Relaxed structures from a DFT study of the aqueous cleavage of the Ge-Si bond of Ge(SiH3)(OH)2-SiH3 (a cluster model of SiGe) by water (helped by H3PO4); 3 further explicit waters

They can include metastable forms and fragments. Learned potentials proposed many of the starting structures.

The reactants' complex (1 Ge, 19 H, 10 O, 1 P and 2 Si atoms, singlet), relaxed in B3LYP-D4 in a continuum of water:
33
pbc="F F F"
O 0.519 0.004 1.716
Ge -1.241 -0.225 2.214
O -2.167 -0.141 0.628
Si -1.384 -2.525 2.879
Si -1.864 1.658 3.58
O 0.583 2.17 0.03
O 0.688 0.289 -1.925
P 0.402 -1.132 -1.542
O 1.18 -1.554 -0.239
O -1.121 -1.422 -1.325
O 0.794 -2.185 -2.621
O 3.034 -1.813 -3.799
O 3.044 0.828 -3.206
O -2.144 2.486 -0.031
H 0.645 0.882 1.279
H -2.265 0.803 0.327
H -2.777 -2.815 3.295
H -0.455 -2.757 4.011
H -1.006 -3.369 1.72
H -1.409 1.4 4.968
H -3.338 1.814 3.549
H -1.202 2.872 3.046
H 1.26 2.857 -0.066
H 0.7 1.552 -0.736
H 1.708 -2.058 -3.08
H 0.977 -0.962 0.569
H -1.559 -0.907 -0.547
H 3.77 -2.254 -3.347
H 3.171 -0.84 -3.649
H 2.865 1.405 -3.964
H 2.176 0.727 -2.745
H -1.158 2.524 -0.053
H -2.427 2.686 -0.936

The products' complex (1 Ge, 19 H, 10 O, 1 P and 2 Si atoms, singlet), relaxed in B3LYP-D4 in a continuum of water:
33
pbc="F F F"
O 1.113 -0.567 -0.395
Ge 1.17 0.637 0.939
O 2.111 2.049 0.386
Si 1.991 -0.221 3.022
Si -0.579 -3.306 2.136
O 2.052 0.315 -2.732
O -3.419 -2.264 -1.263
P -2.338 -1.288 -1.016
O -2.253 -0.211 -2.167
O -2.559 -0.504 0.336
O -0.942 -2.003 -0.929
O 1.195 2.824 -2.106
O -0.596 1.153 0.978
O -1.367 2.15 -1.445
H -0.552 -1.83 2.246
H 1.817 2.39 -0.494
H 0.937 -0.024 4.042
H 2.294 -1.656 2.827
H 3.214 0.543 3.359
H -1.897 -3.745 1.619
H 0.504 -3.764 1.236
H -0.365 -3.888 3.486
H 1.537 -0.055 -3.466
H 1.479 -0.236 -1.268
H -0.135 -1.415 -0.712
H -1.91 0.706 -1.916
H -1.807 0.097 0.624
H 1.777 1.261 -2.672
H 1.347 3.687 -2.52
H -0.823 1.676 1.766
H -1.14 1.943 -0.505
H -2.076 2.812 -1.412
H 0.22 2.732 -1.985

An intermediate (1 Ge, 19 H, 10 O, 1 P and 2 Si atoms, singlet), relaxed in B3LYP-D4 in a continuum of water:
33
pbc="F F F"
O 2.64 -1.763 -0.199
Ge 1.325 0.027 0.582
O 0.153 1.633 1.026
Si 0.65 -1.444 2.354
Si 3.335 1.25 0.152
O -2.366 0.973 1.521
O -1.688 -1.128 0.008
P -1.011 -0.691 -1.376
O 0.476 -0.268 -1.006
O -1.713 0.525 -1.941
O -0.956 -1.917 -2.241
O -3.648 1.896 -0.634
O 1.09 -3.516 -1.491
O -0.342 2.782 -1.256
H 3.227 -2.235 0.411
H -0.007 2.187 0.188
H -0.5 -0.871 3.09
H 0.315 -2.757 1.763
H 1.821 -1.573 3.256
H 3.593 1.182 -1.305
H 3.171 2.657 0.586
H 4.43 0.6 0.909
H -1.986 -0.385 0.601
H -4.518 1.498 -0.79
H 0.328 -2.964 -1.817
H 2.094 -2.459 -0.671
H -3.013 1.36 -1.176
H -0.771 1.407 1.341
H -2.969 1.414 0.862
H 1.509 -3.872 -2.289
H -2.839 0.909 2.364
H -0.96 3.528 -1.221
H -0.871 2.015 -1.599

An intermediate (1 Ge, 19 H, 10 O, 1 P and 2 Si atoms, singlet), relaxed in B3LYP-D4 in a continuum of water:
33
pbc="F F F"
O -0.585 -0.543 0.698
Ge 0.02 0.692 1.855
O 1.67 1.174 1.239
Si -0.04 0.102 4.179
Si 1.709 -2.948 0.597
O 1.038 -1.064 -2.06
O -3.876 -0.714 -2.965
P -2.576 -0.36 -2.359
O -2.662 -0.256 -0.794
O -1.49 -1.445 -2.719
O -2.049 1.027 -2.893
O 1.615 1.339 -1.33
O -1.013 2.061 1.303
O -0.649 2.584 -1.314
H 0.077 -1.272 0.5
H 2.393 0.65 1.623
H -1.445 -0.241 4.492
H 0.86 -1.061 4.341
H 0.427 1.274 4.95
H 2.945 -3.575 -0.026
H 2.327 -2.508 1.916
H 1.027 -4.218 1.077
H 1.633 -1.433 -2.735
H 1.178 -1.629 -1.229
H -1.529 1.611 -2.259
H -1.809 -0.361 -0.25
H -0.534 -1.259 -2.466
H 1.409 0.393 -1.666
H 1.746 1.257 -0.319
H -1.03 2.814 1.916
H -0.86 2.499 -0.345
H -0.687 3.528 -1.534
H 0.759 1.883 -1.425

An intermediate (1 Ge, 19 H, 10 O, 1 P and 2 Si atoms, singlet), relaxed in B3LYP-D4 in a continuum of water:
33
pbc="F F F"
O -0.493 -0.95 0.382
Ge -0.259 0.487 1.421
O 0.861 1.608 0.398
Si 0.727 0.199 3.584
Si 1.939 -2.783 1.33
O 0.558 -0.687 -2.177
O -4.289 -0.019 -2.626
P -2.941 0.009 -2.027
O -1.84 -0.134 -3.142
O -2.611 1.371 -1.284
O -2.748 -1.137 -0.966
O 2.753 0.294 -0.676
O -1.854 1.284 1.21
O -0.191 2.71 -1.623
H 0.173 -1.687 0.704
H 1.688 1.106 0.015
H 0.049 -0.959 4.202
H 2.164 -0.036 3.338
H 0.489 1.453 4.335
H 2.27 -4.086 0.622
H 3.2 -2.013 0.929
H 2.38 -3.168 2.732
H 0.227 -0.83 -1.258
H 0.772 -1.573 -2.509
H -1.892 -1.123 -0.433
H -0.896 -0.297 -2.823
H -2.414 1.332 -0.294
H 2.188 -0.085 -1.386
H 0.41 2.092 -0.41
H -1.975 2.094 1.734
H -1.095 2.329 -1.674
H -0.315 3.667 -1.525
H 2.966 -0.468 -0.102
